Relaxed structures: P63/mmc InSe(0001) on Pbam Pb3O4(110)

6 cells of InSe(0001) on 2 of Pb3O4(110), with [1-100] along [001]; the film is strained by −0.6% and −1.4% in the plane and +0.7% along its normal. The learned potential PET-MAD placed the film on the substrate, for up to three pairs of terminations. DFT then relaxed up to 6 Å on each side of the interface, with the rest of the substrate held and the rest of the film rigid, and the same atoms of each slab alone.

The strained slab of P63/mmc InSe(0001) alone (36 In and 36 Se atoms), relaxed in r2SCAN+rVV10:
72
Lattice="6.878 0 0 0 12.0012 0 0 0 35.84" pbc="T T F"
Se 3.471 1.619 6.717
Se 0.033 3.619 6.717
Se 3.471 5.619 6.717
Se 0.033 7.619 6.717
Se 3.471 9.619 6.717
Se 0.033 11.619 6.717
In 5.77 1.619 8.009
In 2.33 3.619 8.009
In 5.77 5.619 8.009
In 2.33 7.62 8.009
In 5.77 9.62 8.009
In 2.33 11.62 8.009
In 5.762 1.624 10.8
In 2.323 3.624 10.8
In 5.762 5.624 10.8
In 2.323 7.625 10.8
In 5.762 9.625 10.8
In 2.323 11.625 10.8
Se 3.462 1.624 12.086
Se 0.023 3.625 12.086
Se 3.462 5.625 12.086
Se 0.023 7.625 12.086
Se 3.462 9.625 12.086
Se 0.023 11.626 12.086
Se 5.765 1.625 15.233
Se 2.326 3.626 15.233
Se 5.765 5.626 15.233
Se 2.326 7.626 15.233
Se 5.765 9.626 15.233
Se 2.326 11.627 15.233
In 3.466 1.625 16.523
In 0.027 3.626 16.523
In 3.466 5.626 16.523
In 0.027 7.626 16.523
In 3.466 9.626 16.523
In 0.027 11.626 16.523
In 3.463 1.627 19.314
In 0.024 3.627 19.314
In 3.463 5.627 19.314
In 0.024 7.627 19.314
In 3.463 9.628 19.314
In 0.024 11.628 19.314
Se 5.762 1.627 20.604
Se 2.323 3.627 20.604
Se 5.762 5.627 20.604
Se 2.323 7.627 20.604
Se 5.762 9.628 20.604
Se 2.323 11.628 20.604
Se 3.461 1.628 23.752
Se 0.022 3.628 23.752
Se 3.461 5.629 23.752
Se 0.022 7.629 23.752
Se 3.461 9.629 23.752
Se 0.022 11.629 23.752
In 5.76 1.628 25.039
In 2.321 3.628 25.039
In 5.76 5.629 25.039
In 2.321 7.629 25.039
In 5.76 9.629 25.039
In 2.321 11.629 25.039
In 5.769 1.623 27.832
In 2.33 3.623 27.832
In 5.769 5.624 27.832
In 2.33 7.624 27.832
In 5.769 9.624 27.832
In 2.33 11.624 27.832
Se 3.47 1.622 29.123
Se 0.031 3.622 29.123
Se 3.47 5.622 29.123
Se 0.031 7.622 29.123
Se 3.47 9.623 29.123
Se 0.031 11.623 29.123
